Relaxed surfaces of AlFe2Co (F-43m)

Miller indices refer to the conventional cell with roughly a = 5.7 Å. A slab's termination, or an adsorbate's site, needn't be the most stable one. Unless it was free, the lattice is the bulk crystal's, which may come from another functional.

A (110) slab (5 Al, 5 Co and 10 Fe atoms, net moment 32.9 μB), relaxed in r2SCAN:
20
Lattice="4.0402 0 0 0 5.7137 0 0 0 22.2204" pbc="T T F"
Fe 2.02 1.433 6.903
Al 0 5.688 6.983
Co 2.02 4.269 7.133
Fe 0 2.892 7.206
Fe 2.02 0.031 9.051
Co 0 1.418 9.078
Al 2.02 2.841 9.106
Fe 0 4.305 9.082
Fe 2.02 1.408 11.11
Fe 0 2.837 11.11
Co 2.02 4.288 11.11
Al 0 5.707 11.11
Co 0 1.418 13.142
Al 2.02 2.841 13.115
Fe 0 4.305 13.138
Fe 2.02 0.031 13.17
Fe 0 2.892 15.014
Co 2.02 4.269 15.087
Al 0 5.688 15.237
Fe 2.02 1.433 15.317

A (110) slab with O added as an adsorbate (10 Al, 10 Co, 20 Fe and 1 O atoms, net moment 65.4 μB), relaxed in r2SCAN with the first 24 atoms held:
41
Lattice="4.0402 5.7137 0 -4.0402 5.7137 0 0 0 22.2204" pbc="T T F"
Al 0 5.688 5.733
Fe -2.02 7.147 5.653
Fe 2.02 7.147 5.653
Al 0 11.402 5.733
Co -2.02 4.269 5.883
Co 2.02 4.269 5.883
Fe 0 2.892 5.956
Fe 0 8.606 5.956
Co 0 1.418 7.828
Fe 0 4.305 7.832
Fe -2.02 5.745 7.801
Fe 2.02 5.745 7.801
Co 0 7.132 7.828
Fe 0 10.018 7.832
Al -2.02 8.555 7.856
Al 2.02 8.555 7.856
Fe 0 2.837 9.86
Co -2.02 4.288 9.86
Co 2.02 4.288 9.86
Al 0 5.707 9.86
Fe -2.02 7.122 9.86
Fe 2.02 7.122 9.86
Fe 0 8.55 9.86
Al 0 11.421 9.86
Co -0.004 1.403 11.875
Fe -0.002 4.311 11.88
Fe -2.03 5.741 11.91
Fe 2.025 5.743 11.913
Co -0.001 7.13 11.913
Al -2.037 8.535 11.862
Al 2.033 8.536 11.86
Fe -0.003 10.002 11.897
Fe -0.006 2.964 13.805
Co -2.021 4.261 13.792
Co 2.013 4.26 13.794
Fe -0.003 8.581 13.805
Al -0.004 5.698 13.984
Fe -2.081 7.138 14.104
Fe 2.072 7.137 14.1
Al -0.005 11.237 14.065
O 0.011 1.396 14.925

A (110) slab (10 Al, 10 Co and 20 Fe atoms, net moment 65.7 μB), relaxed in r2SCAN with the first 24 atoms held:
40
Lattice="4.0402 5.7137 0 -4.0402 5.7137 0 0 0 22.2204" pbc="T T F"
Al 0 5.688 5.733
Fe -2.02 7.147 5.653
Fe 2.02 7.147 5.653
Al 0 11.402 5.733
Co -2.02 4.269 5.883
Co 2.02 4.269 5.883
Fe 0 2.892 5.956
Fe 0 8.606 5.956
Co 0 1.418 7.828
Fe 0 4.305 7.832
Fe -2.02 5.745 7.801
Fe 2.02 5.745 7.801
Co 0 7.132 7.828
Fe 0 10.018 7.832
Al -2.02 8.555 7.856
Al 2.02 8.555 7.856
Fe 0 2.837 9.86
Co -2.02 4.288 9.86
Co 2.02 4.288 9.86
Al 0 5.707 9.86
Fe -2.02 7.122 9.86
Fe 2.02 7.122 9.86
Fe 0 8.55 9.86
Al 0 11.421 9.86
Co 0 1.419 11.893
Fe 0 4.304 11.89
Fe -2.02 5.745 11.918
Fe 2.02 5.745 11.918
Co 0 7.133 11.893
Al -2.02 8.553 11.866
Al 2.02 8.553 11.866
Fe 0 10.018 11.889
Fe 0 2.893 13.769
Co -2.02 4.271 13.838
Co 2.02 4.271 13.838
Fe 0 8.608 13.769
Al 0 5.692 13.986
Al 0 11.404 13.986
Fe -2.02 7.145 14.071
Fe 2.02 7.145 14.071
